Relaxed structures from a DFT study of these cases:
- HfCl4 adsorbed on a full inhibitor layer of ethanol (bound by EtOH + OH* → C2H5O* + H2O; 5.9 per nm²) on amorphous HfO2 with 6.7 OH per nm²
- the reaction [C2H5O]* + HfCl4 → Cl* + [C2H5O]HfCl3 at a full inhibitor layer of ethanol (bound by EtOH + OH* → C2H5O* + H2O; 5.9 per nm²) on amorphous HfO2 with 6.7 OH per nm²
- the reaction O-H* + HfCl4 → O-HfCl3* + HCl at a full inhibitor layer of ethanol (bound by EtOH + OH* → C2H5O* + H2O; 5.9 per nm²) on amorphous HfO2 with 6.7 OH per nm²
- HfCl4 adsorbed on a full inhibitor layer of ethanol (bound by EtOH + OH* → C2H5O* + H2O; 5.9 per nm²), less one molecule per cell, on amorphous HfO2 with 6.7 OH per nm²
- the reaction HfCl4 → HfCl3* + Cl* at a full inhibitor layer of ethanol (bound by EtOH + OH* → C2H5O* + H2O; 5.9 per nm²), less one molecule per cell, on amorphous HfO2 with 6.7 OH per nm²
- the reaction [C2H5O]* + HfCl4 → Cl* + [C2H5O]HfCl3 at a full inhibitor layer of ethanol (bound by EtOH + OH* → C2H5O* + H2O; 5.9 per nm²), less one molecule per cell, on amorphous HfO2 with 6.7 OH per nm²
- the reaction O-H* + HfCl4 → O-HfCl3* + HCl at a full inhibitor layer of ethanol (bound by EtOH + OH* → C2H5O* + H2O; 5.9 per nm²), less one molecule per cell, on amorphous HfO2 with 6.7 OH per nm²

They can include metastable forms and reference structures, such as a clean host or a free molecule. Learned potentials proposed many of the starting structures, and made any amorphous part.

A slab (C14Cl4H42Hf29O63), relaxed in r2SCAN+rVV10 with the first 49 atoms held:
152
Lattice="11.0452 0 0 -0.3012 10.8186 0 0 0 30" pbc="T T F"
H 3.936 6.808 6
O 4.147 7.473 6.655
H 0.503 1.544 7.021
H 2.618 3.776 7.005
O 1.034 0.885 7.479
O 1.971 3.436 7.627
H 6.892 8.544 7.691
O 1.544 9.102 7.87
O 9.528 8.735 8.066
Hf 3.057 7.979 8.209
H 4.377 10.627 8.22
O 2.018 6.307 8.3
O 4.565 9.685 8.312
O 6.901 8.257 8.61
Hf -0.088 9.996 8.559
O 10.165 4.413 8.75
Hf 2.333 1.742 8.914
O 4.261 1.958 8.916
Hf 1.026 4.792 8.981
H 6.879 6.044 8.958
O 9.872 0.572 9.287
O 6.962 5.309 9.578
O 7.571 2.533 9.751
Hf 8.725 8.243 9.782
O 1.72 0.124 9.932
Hf 5.617 9.168 10.042
O 1.548 3.061 10.13
Hf 8.717 4.309 10.109
O 3.958 7.954 10.117
Hf 5.618 2.347 10.356
O 9.403 6.454 10.389
O 10.53 9.066 10.431
O 5.564 0.263 10.567
Hf 8.797 1.012 10.78
O 7.66 9.826 10.836
O 0.983 5.385 10.872
O 5.046 4.194 10.951
O 6.887 7.56 10.973
O 9.74 2.813 11.216
Hf 6.206 5.764 11.69
O 1.466 8.172 11.661
Hf 0.733 10.249 11.7
Hf -0.152 6.857 11.828
Hf 0.517 3.438 11.92
O 7.726 4.499 11.956
O 4.279 2.079 12.061
O 6.846 1.814 12.203
Hf 3.387 7.977 12.179
O 5.192 9.052 12.168
O 9.967 0.184 12.261
O 0.997 1.492 12.355
O 4.171 6.123 12.351
Hf 5.162 0.298 12.64
O 10.273 5.038 12.571
O 2.786 10.198 12.557
Hf 4.035 3.961 12.815
O 9.401 8.114 12.819
Hf 7.37 8.663 12.768
O 2.066 4.008 13.154
O 6.767 6.861 13.459
O 6.714 10.448 13.497
Hf 7.462 3.152 13.586
O 5.794 4.316 13.621
O 0.441 9.917 13.73
O 0.421 6.861 13.877
Hf 10.77 1.07 13.99
O -0.066 3.156 14.196
O 3.022 8.124 14.243
O 8.843 1.751 14.311
Hf 10.255 5.144 14.548
O 4.477 0.033 14.552
O 8.301 4.707 14.83
Hf 10.155 8.615 14.75
Hf 2.245 10.095 14.753
O 3.847 2.796 14.873
H 5.646 5.089 14.942
O 7.883 8.712 14.938
O 6.502 1.875 14.983
O 1.528 1.237 15.089
Hf 1.866 3.345 15.119
O 3.223 5.222 15.129
Hf 7.867 0.161 15.16
Hf 1.929 6.797 15.331
Hf 7.526 6.613 15.413
O 9.586 10.517 15.381
O 9.559 6.829 15.566
O 0.763 5.04 15.787
O 0.991 8.629 15.849
O 5.775 5.522 15.852
Hf 4.83 1.457 15.953
O 3.333 0.009 16.703
O 6.49 0.102 16.759
H 7.814 2.943 17.037
Hf 4.168 4.89 16.965
O 2.48 3.538 17.192
O 2.89 6.63 17.214
H 6.588 8.933 17.216
O 5.127 2.967 17.412
O 7.482 6.936 17.376
H 4.914 9.444 17.416
H 1.862 1.106 17.647
C 5.953 9.75 17.562
H 7.371 4.501 17.746
C 2.428 0.183 17.796
H 9.061 8.212 17.798
H 2.927 8.599 17.761
H 1.405 10.177 17.78
C 7.468 3.434 17.95
H 0.973 4.674 18.031
H 0.714 2.931 18.069
H 9.887 5.865 18.062
C 1.471 3.716 18.2
C 2.861 7.622 18.243
C 8.427 7.443 18.279
C 6.155 2.848 18.415
H 0.726 7.686 18.412
Cl 10.082 0.569 18.622
H 6.283 1.789 18.642
H 8.226 3.299 18.726
O 4.862 5.436 18.689
C 9.312 6.351 18.854
H 3.745 7.488 18.869
C 6.224 10.016 19.028
C 3.164 0.224 19.117
H 3.878 1.054 19.136
C 1.593 7.531 19.057
H 7.905 7.942 19.104
H 7.274 10.295 19.157
H 5.801 3.347 19.32
H 3.407 10.115 19.299
H 8.706 5.597 19.356
H 5.6 10.811 19.431
H 1.504 6.555 19.539
H 5.794 7.053 19.518
C 2.05 3.659 19.595
H 10.008 6.771 19.583
H 6.042 9.113 19.614
H 2.81 4.431 19.727
C 5.577 6.002 19.744
H 2.504 2.692 19.807
H 6.552 5.503 19.828
H 1.585 8.3 19.836
H 2.46 0.373 19.94
H 1.256 3.836 20.326
Hf 9.623 0.475 20.879
H 3.861 6.394 21.006
C 4.826 5.884 21.058
H 4.643 4.836 21.305
Cl 7.82 1.804 21.423
Cl 8.995 9.124 21.579
H 5.408 6.331 21.868
Cl 0.411 1.288 22.006

A slab (C14Cl4H42Hf29O63), relaxed in r2SCAN+rVV10 with the first 49 atoms held:
152
Lattice="11.0452 0 0 -0.3012 10.8186 0 0 0 30" pbc="T T F"
H 3.936 6.808 6
O 4.147 7.473 6.655
H 0.503 1.544 7.021
H 2.618 3.776 7.005
O 1.034 0.885 7.479
O 1.971 3.436 7.627
H 6.892 8.544 7.691
O 1.544 9.102 7.87
O 9.528 8.735 8.066
Hf 3.057 7.979 8.209
H 4.377 10.627 8.22
O 2.018 6.307 8.3
O 4.565 9.685 8.312
O 6.901 8.257 8.61
Hf -0.088 9.996 8.559
O 10.165 4.413 8.75
Hf 2.333 1.742 8.914
O 4.261 1.958 8.916
Hf 1.026 4.792 8.981
H 6.879 6.044 8.958
O 9.872 0.572 9.287
O 6.962 5.309 9.578
O 7.571 2.533 9.751
Hf 8.725 8.243 9.782
O 1.72 0.124 9.932
Hf 5.617 9.168 10.042
O 1.548 3.061 10.13
Hf 8.717 4.309 10.109
O 3.958 7.954 10.117
Hf 5.618 2.347 10.356
O 9.403 6.454 10.389
O 10.53 9.066 10.431
O 5.564 0.263 10.567
Hf 8.797 1.012 10.78
O 7.66 9.826 10.836
O 0.983 5.385 10.872
O 5.046 4.194 10.951
O 6.887 7.56 10.973
O 9.74 2.813 11.216
Hf 6.206 5.764 11.69
O 1.466 8.172 11.661
Hf 0.733 10.249 11.7
Hf -0.152 6.857 11.828
Hf 0.517 3.438 11.92
O 7.726 4.499 11.956
O 4.279 2.079 12.061
O 6.846 1.814 12.203
Hf 3.387 7.977 12.179
O 5.192 9.052 12.168
O 9.966 0.185 12.26
O 4.171 6.122 12.348
O 0.997 1.491 12.355
Hf 5.166 0.299 12.641
O 10.273 5.038 12.571
O 2.785 10.197 12.559
Hf 4.035 3.962 12.814
O 9.401 8.114 12.818
Hf 7.371 8.662 12.768
O 2.066 4.009 13.154
O 6.768 6.861 13.459
O 6.716 10.448 13.496
Hf 7.462 3.152 13.586
O 5.793 4.316 13.622
O 0.44 9.916 13.73
O 0.421 6.86 13.878
Hf 10.77 1.07 13.99
O -0.065 3.156 14.195
O 3.021 8.123 14.244
O 8.843 1.752 14.311
Hf 10.255 5.143 14.548
O 4.478 0.033 14.551
O 8.301 4.706 14.83
Hf 10.156 8.615 14.752
Hf 2.246 10.094 14.751
O 3.845 2.794 14.87
H 5.644 5.088 14.946
O 7.882 8.712 14.939
O 6.502 1.876 14.984
O 1.528 1.237 15.09
Hf 1.867 3.344 15.119
O 3.223 5.222 15.134
Hf 7.867 0.161 15.16
Hf 1.929 6.795 15.332
Hf 7.526 6.612 15.411
O 9.585 10.516 15.38
O 9.558 6.828 15.566
O 0.763 5.038 15.789
O 5.776 5.52 15.856
O 0.989 8.627 15.85
Hf 4.83 1.459 15.952
O 3.333 0.01 16.703
O 6.491 0.102 16.759
H 7.805 2.989 17.029
Hf 4.169 4.892 16.97
O 2.482 3.537 17.194
O 2.888 6.632 17.217
H 6.603 8.942 17.237
O 5.13 2.967 17.414
O 7.483 6.936 17.376
H 4.922 9.437 17.415
H 1.854 1.103 17.638
C 5.956 9.756 17.57
C 2.421 0.182 17.791
H 7.36 4.526 17.779
H 9.069 8.209 17.774
H 2.922 8.602 17.759
H 1.402 10.174 17.768
C 7.464 3.456 17.956
H 0.966 4.662 18.03
H 0.724 2.917 18.078
H 9.885 5.87 18.094
C 1.474 3.71 18.203
C 2.856 7.626 18.243
C 8.428 7.457 18.269
C 6.159 2.85 18.415
H 0.72 7.694 18.413
Cl 10.086 0.545 18.622
H 6.3 1.79 18.629
H 8.231 3.306 18.722
O 4.862 5.439 18.694
C 9.306 6.374 18.872
H 3.739 7.495 18.871
C 6.209 10.038 19.035
C 3.147 0.224 19.117
H 3.861 1.053 19.141
C 1.587 7.536 19.056
H 7.908 7.98 19.081
H 7.249 10.346 19.171
H 5.797 3.335 19.326
H 3.389 10.115 19.305
H 5.863 0.001 19.428
H 8.694 5.632 19.386
H 1.497 6.56 19.538
H 5.795 7.065 19.503
C 2.055 3.666 19.598
H 9.998 6.807 19.597
H 6.044 9.136 19.628
H 2.808 4.447 19.723
C 5.573 6.019 19.745
H 2.521 2.706 19.814
H 6.546 5.517 19.84
H 1.581 8.305 19.835
H 2.435 0.374 19.933
H 1.262 3.837 20.329
Hf 9.634 0.47 20.881
H 3.853 6.43 20.994
C 4.819 5.924 21.058
H 4.637 4.88 21.325
Cl 7.877 1.857 21.43
Cl 8.937 9.135 21.595
H 5.397 6.387 21.861
Cl 0.46 1.222 21.985

A slab (C14Cl4H42Hf29O63), relaxed in r2SCAN+rVV10 with the first 49 atoms held:
152
Lattice="11.0452 0 0 -0.3012 10.8186 0 0 0 30" pbc="T T F"
H 3.936 6.808 6
O 4.147 7.473 6.655
H 0.503 1.544 7.021
H 2.618 3.776 7.005
O 1.034 0.885 7.479
O 1.971 3.436 7.627
H 6.892 8.544 7.691
O 1.544 9.102 7.87
O 9.528 8.735 8.066
Hf 3.057 7.979 8.209
H 4.377 10.627 8.22
O 2.018 6.307 8.3
O 4.565 9.685 8.312
O 6.901 8.257 8.61
Hf -0.088 9.996 8.559
O 10.165 4.413 8.75
Hf 2.333 1.742 8.914
O 4.261 1.958 8.916
Hf 1.026 4.792 8.981
H 6.879 6.044 8.958
O 9.872 0.572 9.287
O 6.962 5.309 9.578
O 7.571 2.533 9.751
Hf 8.725 8.243 9.782
O 1.72 0.124 9.932
Hf 5.617 9.168 10.042
O 1.548 3.061 10.13
Hf 8.717 4.309 10.109
O 3.958 7.954 10.117
Hf 5.618 2.347 10.356
O 9.403 6.454 10.389
O 10.53 9.066 10.431
O 5.564 0.263 10.567
Hf 8.797 1.012 10.78
O 7.66 9.826 10.836
O 0.983 5.385 10.872
O 5.046 4.194 10.951
O 6.887 7.56 10.973
O 9.74 2.813 11.216
Hf 6.206 5.764 11.69
O 1.466 8.172 11.661
Hf 0.733 10.249 11.7
Hf -0.152 6.857 11.828
Hf 0.517 3.438 11.92
O 7.726 4.499 11.956
O 4.279 2.079 12.061
O 6.846 1.814 12.203
Hf 3.387 7.977 12.179
O 5.192 9.052 12.168
O 9.967 0.184 12.26
O 4.171 6.122 12.347
O 0.998 1.493 12.356
Hf 5.166 0.299 12.641
O 10.273 5.038 12.571
O 2.785 10.198 12.559
Hf 4.035 3.961 12.813
O 9.4 8.114 12.818
Hf 7.371 8.661 12.768
O 2.066 4.009 13.155
O 6.768 6.86 13.459
O 6.717 10.447 13.496
Hf 7.461 3.153 13.586
O 5.792 4.314 13.621
O 0.439 9.916 13.73
O 0.421 6.86 13.877
Hf 10.77 1.071 13.99
O -0.066 3.156 14.195
O 3.021 8.123 14.243
O 8.843 1.753 14.313
Hf 10.255 5.143 14.548
O 4.478 0.033 14.551
O 8.301 4.707 14.831
Hf 10.155 8.615 14.751
Hf 2.245 10.095 14.75
O 3.843 2.791 14.87
H 5.64 5.092 14.948
O 7.883 8.71 14.939
O 6.502 1.875 14.983
O 1.527 1.237 15.09
Hf 1.867 3.345 15.119
O 3.224 5.223 15.135
Hf 7.868 0.162 15.16
Hf 1.928 6.797 15.331
Hf 7.527 6.612 15.413
O 9.585 10.516 15.38
O 9.559 6.829 15.566
O 0.763 5.039 15.787
O 5.775 5.521 15.858
O 0.989 8.627 15.85
Hf 4.83 1.459 15.951
O 3.333 0.012 16.702
O 6.492 0.1 16.758
H 7.81 2.976 17.033
Hf 4.166 4.892 16.971
O 2.481 3.54 17.195
O 2.889 6.634 17.216
H 6.586 8.934 17.224
O 5.128 2.968 17.412
O 7.482 6.933 17.377
H 4.912 9.45 17.423
C 5.953 9.754 17.566
H 1.865 1.11 17.651
C 2.428 0.184 17.796
H 7.362 4.518 17.773
H 9.057 8.216 17.79
H 2.921 8.604 17.753
H 1.404 10.179 17.775
H 0.693 2.956 18.045
C 7.465 3.448 17.956
H 0.989 4.694 18.037
H 9.895 5.878 18.072
C 1.465 3.723 18.196
C 2.861 7.629 18.24
C 8.425 7.448 18.276
C 6.157 2.848 18.414
H 0.726 7.694 18.422
Cl 10.086 0.563 18.622
H 6.294 1.787 18.627
H 8.227 3.302 18.727
O 4.852 5.435 18.701
C 9.315 6.365 18.86
H 3.748 7.503 18.864
C 6.226 10.029 19.03
C 3.166 0.216 19.117
H 3.877 1.048 19.14
C 1.597 7.539 19.062
H 7.902 7.953 19.098
H 7.272 10.325 19.151
H 5.796 3.333 19.325
H 3.411 10.108 19.291
H 8.711 5.61 19.366
H 5.592 10.816 19.433
H 1.512 6.563 19.544
H 5.789 7.061 19.505
C 2.027 3.633 19.597
H 10.006 6.794 19.588
H 6.061 9.126 19.622
H 2.804 4.385 19.747
C 5.567 6.015 19.749
H 2.453 2.652 19.801
H 6.539 5.511 19.844
H 1.595 8.308 19.84
H 2.462 0.357 19.941
H 1.229 3.819 20.321
Hf 9.629 0.471 20.881
H 3.847 6.431 20.996
C 4.812 5.924 21.064
H 4.631 4.881 21.333
Cl 7.849 1.829 21.426
Cl 8.964 9.124 21.576
H 5.391 6.389 21.865
Cl 0.433 1.243 22.011

A slab (C14Cl4H42Hf29O63), relaxed in r2SCAN+rVV10 with the first 49 atoms held:
152
Lattice="11.0452 0 0 -0.3012 10.8186 0 0 0 30" pbc="T T F"
H 3.936 6.808 6
O 4.147 7.473 6.655
H 0.503 1.544 7.021
H 2.618 3.776 7.005
O 1.034 0.885 7.479
O 1.971 3.436 7.627
H 6.892 8.544 7.691
O 1.544 9.102 7.87
O 9.528 8.735 8.066
Hf 3.057 7.979 8.209
H 4.377 10.627 8.22
O 2.018 6.307 8.3
O 4.565 9.685 8.312
O 6.901 8.257 8.61
Hf -0.088 9.996 8.559
O 10.165 4.413 8.75
Hf 2.333 1.742 8.914
O 4.261 1.958 8.916
Hf 1.026 4.792 8.981
H 6.879 6.044 8.958
O 9.872 0.572 9.287
O 6.962 5.309 9.578
O 7.571 2.533 9.751
Hf 8.725 8.243 9.782
O 1.72 0.124 9.932
Hf 5.617 9.168 10.042
O 1.548 3.061 10.13
Hf 8.717 4.309 10.109
O 3.958 7.954 10.117
Hf 5.618 2.347 10.356
O 9.403 6.454 10.389
O 10.53 9.066 10.431
O 5.564 0.263 10.567
Hf 8.797 1.012 10.78
O 7.66 9.826 10.836
O 0.983 5.385 10.872
O 5.046 4.194 10.951
O 6.887 7.56 10.973
O 9.74 2.813 11.216
Hf 6.206 5.764 11.69
O 1.466 8.172 11.661
Hf 0.733 10.249 11.7
Hf -0.152 6.857 11.828
Hf 0.517 3.438 11.92
O 7.726 4.499 11.956
O 4.279 2.079 12.061
O 6.846 1.814 12.203
Hf 3.387 7.977 12.179
O 5.192 9.052 12.168
O 9.964 0.166 12.235
O 4.167 6.121 12.321
O 0.988 1.487 12.35
O 2.776 10.186 12.536
Hf 5.182 0.315 12.636
O 10.281 5.037 12.572
Hf 4.053 4.005 12.824
O 9.379 8.096 12.807
Hf 7.352 8.665 12.798
O 2.081 3.954 13.213
O 6.732 6.849 13.508
Hf 7.412 3.158 13.603
O 5.782 4.314 13.64
O 6.691 10.436 13.554
O 0.429 9.883 13.713
O 0.418 6.854 13.884
Hf 10.715 1.042 13.951
O 10.933 3.125 14.174
O 3.017 8.155 14.232
O 8.811 1.737 14.283
O 4.372 0.165 14.506
Hf 10.252 5.116 14.539
O 8.258 4.74 14.727
Hf 10.138 8.561 14.727
Hf 2.219 10.08 14.718
O 7.868 8.65 14.949
O 6.474 1.877 15.008
O 1.481 1.203 15.067
O 3.854 2.967 15.091
Hf 1.815 3.218 15.121
O 3.481 5.461 15.051
Hf 7.87 0.194 15.213
Hf 1.958 6.797 15.335
O 9.571 10.458 15.278
Hf 7.472 6.543 15.402
O 9.504 6.771 15.529
O 0.861 5.01 15.671
H 5.43 8.403 15.841
O 0.986 8.586 15.845
Hf 4.824 1.406 16.015
O 3.239 0.045 16.705
O 6.347 0.027 16.668
O 6.012 5.686 16.671
H 4.016 9.023 16.684
Hf 4.159 4.74 16.761
C 5.027 8.655 16.828
O 2.408 3.458 17.224
H 9.095 8.834 17.226
H 0.563 2.542 17.308
O 2.738 6.331 17.286
O 5.209 2.951 17.401
H 4.953 7.764 17.439
C 5.864 9.704 17.512
H 1.203 10.148 17.52
Cl 9.202 1.206 17.642
O 7.813 7.269 17.562
H 1.755 1.043 17.726
H 8.809 2.528 17.727
H 0.544 4.237 17.733
Cl 8.633 4.334 17.703
C 2.261 0.082 17.757
H 0.732 6.281 17.795
H 9.852 7.346 17.813
H 6.843 9.31 17.776
C 1.117 3.325 17.86
C 8.991 8.005 17.94
H 4.618 1.215 18.345
C 1.709 6.368 18.291
H 1.529 8.472 18.441
H 5.393 10.031 18.443
C 5.006 2.221 18.607
Hf 6.747 5.911 18.677
H 6.981 1.427 18.865
O 4.855 5.101 18.888
H 1.807 5.496 18.929
C 1.753 7.632 19.092
H 3.265 9.846 19.136
C 2.517 10.637 19.15
H 4.202 2.679 19.187
C 1.134 2.933 19.325
C 8.98 8.581 19.34
C 6.254 2.01 19.425
H 2.734 7.783 19.542
H 9.925 9.112 19.479
H 8.168 9.289 19.497
H 3.261 0.695 19.616
H 1.901 2.196 19.551
H 0.164 2.502 19.578
H 6.715 2.951 19.722
H 3.179 4.406 19.81
H 1.705 10.312 19.804
H 1.003 7.598 19.887
H 1.277 3.796 19.976
Cl 5.818 7.719 19.995
C 4.006 5.073 20.053
H 8.91 7.804 20.102
H 3.612 6.079 20.2
H 5.999 1.455 20.332
Cl 7.911 5.206 20.668
H 5.108 3.615 21.227
C 4.657 4.601 21.331
H 5.418 5.295 21.681
H 3.877 4.537 22.093

A slab (C14Cl3H41Hf29O63), relaxed in r2SCAN+rVV10 with the first 49 atoms held:
150
Lattice="11.0452 0 0 -0.3012 10.8186 0 0 0 30" pbc="T T F"
H 3.936 6.808 6
O 4.147 7.473 6.655
H 0.503 1.544 7.021
H 2.618 3.776 7.005
O 1.034 0.885 7.479
O 1.971 3.436 7.627
H 6.892 8.544 7.691
O 1.544 9.102 7.87
O 9.528 8.735 8.066
Hf 3.057 7.979 8.209
H 4.377 10.627 8.22
O 2.018 6.307 8.3
O 4.565 9.685 8.312
O 6.901 8.257 8.61
Hf -0.088 9.996 8.559
O 10.165 4.413 8.75
Hf 2.333 1.742 8.914
O 4.261 1.958 8.916
Hf 1.026 4.792 8.981
H 6.879 6.044 8.958
O 9.872 0.572 9.287
O 6.962 5.309 9.578
O 7.571 2.533 9.751
Hf 8.725 8.243 9.782
O 1.72 0.124 9.932
Hf 5.617 9.168 10.042
O 1.548 3.061 10.13
Hf 8.717 4.309 10.109
O 3.958 7.954 10.117
Hf 5.618 2.347 10.356
O 9.403 6.454 10.389
O 10.53 9.066 10.431
O 5.564 0.263 10.567
Hf 8.797 1.012 10.78
O 7.66 9.826 10.836
O 0.983 5.385 10.872
O 5.046 4.194 10.951
O 6.887 7.56 10.973
O 9.74 2.813 11.216
Hf 6.206 5.764 11.69
O 1.466 8.172 11.661
Hf 0.733 10.249 11.7
Hf -0.152 6.857 11.828
Hf 0.517 3.438 11.92
O 7.726 4.499 11.956
O 4.279 2.079 12.061
O 6.846 1.814 12.203
Hf 3.387 7.977 12.179
O 5.192 9.052 12.168
O 9.94 0.171 12.264
O 0.976 1.482 12.347
O 4.169 6.122 12.324
O 2.766 10.19 12.543
Hf 5.177 0.318 12.636
O 10.287 5.037 12.576
Hf 4.057 4.006 12.831
O 9.393 8.1 12.806
Hf 7.368 8.657 12.776
O 2.084 3.947 13.204
O 6.737 6.856 13.507
O 6.706 10.435 13.492
Hf 7.415 3.158 13.6
O 5.788 4.317 13.644
O 0.417 9.895 13.724
O 0.426 6.857 13.887
Hf 10.724 1.053 13.971
O 10.947 3.13 14.182
O 3.022 8.144 14.234
O 8.819 1.749 14.314
O 4.403 0.096 14.519
Hf 10.258 5.124 14.546
O 8.263 4.75 14.704
Hf 10.138 8.585 14.742
Hf 2.221 10.075 14.727
O 6.454 1.837 14.941
O 7.891 8.691 14.922
O 3.455 5.404 15.044
Hf 7.864 0.159 15.146
O 1.5 1.21 15.065
O 3.867 2.927 15.075
Hf 1.834 3.235 15.125
Hf 1.966 6.791 15.34
Hf 7.481 6.534 15.396
O 9.58 10.506 15.374
O 9.508 6.787 15.511
O 0.862 5.02 15.685
H 5.48 8.449 15.835
O 0.996 8.59 15.849
Hf 4.838 1.387 15.999
O 6.011 5.702 16.637
O 3.255 0.049 16.704
O 6.454 0.061 16.685
H 4.079 9.068 16.698
Hf 4.193 4.73 16.765
C 5.089 8.695 16.828
O 2.417 3.458 17.227
H 9.208 8.766 17.196
H 0.557 2.565 17.319
O 2.795 6.333 17.278
O 5.23 2.931 17.367
H 5.021 7.799 17.432
O 7.819 7.297 17.53
C 5.946 9.724 17.519
H 1.25 10.125 17.558
H 1.761 1.033 17.722
H 0.56 4.259 17.742
Cl 8.594 4.327 17.656
C 2.29 0.084 17.768
H 9.855 7.245 17.835
H 6.915 9.306 17.774
C 1.125 3.342 17.868
H 0.811 6.302 17.868
C 9.034 7.961 17.923
C 1.808 6.374 18.324
H 4.855 1.169 18.367
H 7.304 1.658 18.546
H 1.658 8.479 18.499
H 5.484 10.052 18.453
C 5.222 2.192 18.587
Hf 6.839 5.868 18.645
O 4.935 5.06 18.872
H 1.923 5.494 18.95
C 1.902 7.632 19.133
H 3.328 9.894 19.146
C 6.57 2.049 19.249
C 2.582 10.688 19.151
H 4.474 2.61 19.264
C 1.148 2.955 19.333
C 9.029 8.58 19.306
H 9.997 9.07 19.44
H 8.245 9.325 19.432
H 2.905 7.767 19.54
H 3.339 0.765 19.564
H 1.883 2.184 19.552
H 0.159 2.58 19.605
H 6.946 2.993 19.638
H 3.299 4.308 19.824
H 1.788 10.39 19.841
H 1.344 3.815 19.974
H 1.187 7.599 19.96
Cl 5.877 7.686 19.975
H 6.478 1.352 20.087
C 4.116 4.992 20.057
H 8.915 7.832 20.091
H 3.703 5.986 20.233
Cl 8.04 5.26 20.656
H 5.301 3.553 21.179
C 4.814 4.519 21.311
H 5.557 5.235 21.655
H 4.055 4.412 22.091

A slab (C14Cl4H42Hf29O63), relaxed in r2SCAN+rVV10 with the first 49 atoms held:
152
Lattice="11.0452 0 0 -0.3012 10.8186 0 0 0 30" pbc="T T F"
H 3.936 6.808 6
O 4.147 7.473 6.655
H 0.503 1.544 7.021
H 2.618 3.776 7.005
O 1.034 0.885 7.479
O 1.971 3.436 7.627
H 6.892 8.544 7.691
O 1.544 9.102 7.87
O 9.528 8.735 8.066
Hf 3.057 7.979 8.209
H 4.377 10.627 8.22
O 2.018 6.307 8.3
O 4.565 9.685 8.312
O 6.901 8.257 8.61
Hf -0.088 9.996 8.559
O 10.165 4.413 8.75
Hf 2.333 1.742 8.914
O 4.261 1.958 8.916
Hf 1.026 4.792 8.981
H 6.879 6.044 8.958
O 9.872 0.572 9.287
O 6.962 5.309 9.578
O 7.571 2.533 9.751
Hf 8.725 8.243 9.782
O 1.72 0.124 9.932
Hf 5.617 9.168 10.042
O 1.548 3.061 10.13
Hf 8.717 4.309 10.109
O 3.958 7.954 10.117
Hf 5.618 2.347 10.356
O 9.403 6.454 10.389
O 10.53 9.066 10.431
O 5.564 0.263 10.567
Hf 8.797 1.012 10.78
O 7.66 9.826 10.836
O 0.983 5.385 10.872
O 5.046 4.194 10.951
O 6.887 7.56 10.973
O 9.74 2.813 11.216
Hf 6.206 5.764 11.69
O 1.466 8.172 11.661
Hf 0.733 10.249 11.7
Hf -0.152 6.857 11.828
Hf 0.517 3.438 11.92
O 7.726 4.499 11.956
O 4.279 2.079 12.061
O 6.846 1.814 12.203
Hf 3.387 7.977 12.179
O 5.192 9.052 12.168
O 9.934 0.161 12.263
O 0.972 1.46 12.305
O 4.157 6.112 12.346
O 2.81 10.166 12.52
Hf 5.201 0.31 12.64
O 10.288 5.068 12.566
Hf 3.989 3.994 12.74
O 9.372 8.099 12.771
Hf 7.336 8.672 12.792
O 2.077 3.807 13.235
O 6.731 6.854 13.484
Hf 7.439 3.092 13.643
O 6.661 10.422 13.59
O 5.705 4.168 13.65
O 0.43 9.867 13.685
Hf 10.759 1.07 13.932
O 0.422 6.94 13.94
O 10.929 3.132 14.08
O 8.822 1.644 14.282
O 2.961 8.147 14.284
O 4.365 0.348 14.468
Hf 10.198 5.082 14.532
Hf 10.106 8.516 14.682
Hf 2.273 10.183 14.665
O 8.241 4.628 14.844
O 7.946 8.728 14.922
O 1.576 1.169 14.993
H 5.541 5.012 14.951
O 3.178 5.188 15.035
O 6.571 1.852 15.11
Hf 7.885 0.12 15.293
Hf 1.759 3.292 15.308
Hf 2.022 6.683 15.35
O 9.463 6.74 15.411
O 9.712 10.479 15.422
Hf 7.45 6.536 15.468
O 3.746 2.897 15.551
O 0.715 5.054 15.75
O 5.686 5.448 15.846
O 0.924 9.179 16.034
Hf 4.926 1.397 16.117
O 5.911 10.585 16.547
O 3.426 0.002 16.716
H 5.171 8.689 16.805
Cl 10.816 2.227 16.891
H 7.906 2.856 17.005
Hf 4.148 4.649 17.004
O 2.936 6.617 17.166
H 6.865 8.916 17.249
Hf -0.253 10.431 17.24
C 5.877 9.369 17.298
O 2.287 3.756 17.428
O 7.473 6.702 17.389
H 1.771 0.874 17.539
O 5.294 2.901 17.543
H 3.146 8.592 17.622
H 7.532 4.42 17.728
Cl 10.01 8.234 17.745
C 2.634 0.228 17.842
Cl 8.669 0.222 17.834
C 7.641 3.358 17.933
H 0.495 4.66 17.934
C 3.193 7.633 18.142
H 1.987 10.084 18.247
C 1.413 4.343 18.43
C 6.363 2.796 18.499
H 4.216 7.488 18.481
H 8.465 3.209 18.633
H 3.269 2.097 18.718
C 5.512 9.606 18.747
H 6.491 1.738 18.751
H 1.905 5.239 18.797
O 4.588 5.186 18.817
C 7.47 6.981 18.764
H 7.767 8.023 18.91
H 4.452 9.798 18.867
C 3.272 1.04 18.965
H 1.204 7.655 18.999
H 9.368 5.991 19.085
H 6.449 6.87 19.133
H 6.084 10.444 19.143
H 4.294 0.726 19.153
H 0.557 2.541 19.308
C 2.245 7.629 19.321
H 6.059 3.316 19.409
H 5.755 8.738 19.353
C 1.086 3.443 19.599
C 8.405 6.104 19.584
Cl -0.08 10.73 19.66
H 7.997 5.112 19.764
H 2.693 0.898 19.875
H 2.427 8.52 19.928
H 2.395 6.762 19.962
H 1.967 3.159 20.167
C 4.86 5.426 20.17
H 0.432 4.01 20.27
H 5.923 5.243 20.362
H 4.679 6.486 20.4
H 8.577 6.581 20.552
H 4.17 3.508 20.884
H 2.976 4.804 21.038
C 4.037 4.569 21.109
H 4.357 4.744 22.139
